Relaxed structures: Fm-3m Ag(111) on P3121 Se(10-10)

6 cells of Ag(111) on 2 of Se(10-10), with [1-21] along [0001]; the film is strained by +0.6% and −0.4% in the plane and +0.1% along its normal. The learned potential PET-MAD placed the film on the substrate, for up to three pairs of terminations. DFT then relaxed up to 6 Å on each side of the interface, with the rest of the substrate held and the rest of the film rigid, and the same atoms of each slab alone.

The strained slab of Fm-3m Ag(111) alone (Ag30), relaxed in r2SCAN+rVV10:
30
Lattice="0 5.0312 0 -8.6239 0 0 0 0 23.04" pbc="T T F"
Ag -6.371 1.495 6.823
Ag -3.497 1.496 6.823
Ag -0.622 1.496 6.823
Ag -7.809 4.011 6.823
Ag -4.934 4.011 6.823
Ag -2.06 4.011 6.823
Ag -7.809 2.335 9.165
Ag -4.935 2.335 9.166
Ag -2.06 2.335 9.165
Ag -6.372 4.851 9.165
Ag -3.497 4.85 9.165
Ag -0.622 4.85 9.165
Ag -7.809 0.673 11.52
Ag -4.935 0.673 11.52
Ag -2.06 0.673 11.52
Ag -6.372 3.189 11.52
Ag -3.498 3.189 11.52
Ag -0.623 3.189 11.52
Ag -6.371 1.52 13.87
Ag -3.496 1.52 13.87
Ag -0.622 1.52 13.87
Ag -7.808 4.035 13.87
Ag -4.934 4.035 13.87
Ag -2.059 4.035 13.87
Ag -7.808 2.359 16.229
Ag -4.934 2.359 16.229
Ag -2.059 2.359 16.229
Ag -6.371 4.874 16.229
Ag -3.496 4.874 16.229
Ag -0.622 4.874 16.229
